Relaxed point defects in LaYAl2O6 (R32)

Each is one defect in a periodic cell, named by the atoms that it adds and removes. Nearby atoms may have rearranged, and its site needn't be the most stable one. Unless it was free, the lattice is the bulk crystal's, which may come from another functional.

One interstitial H atom (Al2HLaO6Y, net moment 1 μB), relaxed in r2SCAN with the lattice free:
11
Lattice="-2.7028 1.5909 4.4357 -2.6578 -1.555 -4.4212 0.0088 -3.0644 4.3989" pbc="T T T"
Al -2.688 -1.562 -1.074
O -2.587 -0.148 0.225
O -1.589 -2.497 0.289
O -3.745 -3.613 2.141
Y -2.517 -1.494 2.136
O -0.179 -1.537 2.19
O -3.789 0.548 2.461
H -3.846 -1.688 3.626
O -1.603 -0.715 4.245
La -2.714 1.484 4.484
Al -2.639 -1.561 5.609
